Relaxed structures from a DFT study of a free-standing 0.45 nm diameter [100] nanowire of TiAl (P4/mmm); indices of the four-atom cell, 4 atoms per repeat

They can include metastable forms, forms that only their symmetry keeps from distorting, and reference structures, such as a clean host or a free molecule. Many lattices were held, and may come from another functional.

A wire (2 Al and 2 Ti atoms), relaxed in PBEsol:
4
Lattice="3.9766 0 0 0 13.8 0 0 -6.9 11.9512" pbc="T F F"
Al 0 2.494 5.11
Al 1.988 4.406 5.11
Ti 1.988 2.484 6.841
Ti 0 4.416 6.841

A wire (2 Al and 2 Ti atoms), relaxed in r2SCAN:
4
Lattice="3.9766 0 0 0 13.8 0 0 -6.9 11.9512" pbc="T F F"
Al 0 2.492 5.107
Al 1.988 4.408 5.108
Ti 1.988 2.477 6.844
Ti 0 4.423 6.844

A wire (2 Al and 2 Ti atoms, net moment 2 μB), relaxed in r2SCAN:
4
Lattice="3.9766 0 0 0 13.8 0 0 -6.9 11.9512" pbc="T F F"
Al 0 2.476 5.081
Al 1.988 4.423 5.081
Ti 1.988 2.527 6.87
Ti 0 4.373 6.87
